Relaxed point defects in CdZn7S8 (F-43m)

Each is one defect in a periodic cell, named by the atoms that it adds and removes. Nearby atoms may have rearranged, and its site needn't be the most stable one. Unless it was free, the lattice is the bulk crystal's, which may come from another functional.

One Zn vacancy (Cd4S32Zn27, net moment 1.7 μB), relaxed in r2SCAN:
63
Lattice="0 10.9051 0 -10.9051 0 0 -10.9051 10.9051 10.9051" pbc="T T T"
Zn -5.455 0.009 0.009
Zn -2.715 2.715 0.036
Zn -8.205 2.764 0.032
Zn -10.873 5.42 0.032
Zn -2.707 8.185 0.015
Cd -10.94 0.098 0.098
S -9.522 4.103 1.349
S -6.828 1.359 1.359
S -4.059 4.032 1.42
S -1.369 6.807 1.365
S -6.881 6.905 1.43
S -9.481 9.486 1.434
S -4.08 9.547 1.363
S -12.344 1.527 1.527
Zn -5.484 2.726 2.726
Zn -13.62 5.416 2.738
Zn -8.205 5.421 2.688
Zn -10.921 8.179 2.726
Zn -5.429 8.179 2.726
Zn -2.715 10.942 2.715
Zn -8.205 10.937 2.764
S -12.344 3.925 3.925
S -9.481 6.872 4.018
S -6.881 9.452 4.023
S -4.059 12.325 4.032
S -6.828 4.094 4.094
S -14.986 6.811 4.09
S -12.274 9.551 4.088
S -9.522 12.255 4.103
Cd -10.94 5.355 5.355
Zn -5.455 5.443 5.443
Zn -13.612 8.173 5.438
Zn -10.873 10.937 5.42
Zn -13.62 13.643 5.416
Zn -8.205 13.593 5.421
Zn -8.194 8.168 5.459
Cd -16.376 10.885 5.473
S -17.718 6.816 6.816
S -9.541 9.535 6.822
S -12.274 12.27 6.807
S -14.986 14.995 6.811
S -12.308 6.857 6.857
S -14.908 9.465 6.893
S -17.786 12.335 6.905
S -9.481 14.923 6.872
Zn -16.364 8.179 8.179
Zn -10.899 8.179 8.179
Zn -13.612 10.92 8.185
Zn -8.194 10.899 8.19
Zn -16.334 13.631 8.179
Zn -10.921 13.631 8.179
Zn -13.612 16.343 8.173
Zn -8.194 16.364 8.168
S -17.718 9.542 9.542
S -12.308 9.501 9.501
S -20.387 12.34 9.486
S -14.986 12.268 9.547
S -17.786 14.928 9.452
S -9.541 17.727 9.535
S -14.908 17.798 9.465
S -12.274 14.993 9.551
Cd -16.376 16.378 10.885
Zn -19.099 19.095 10.899
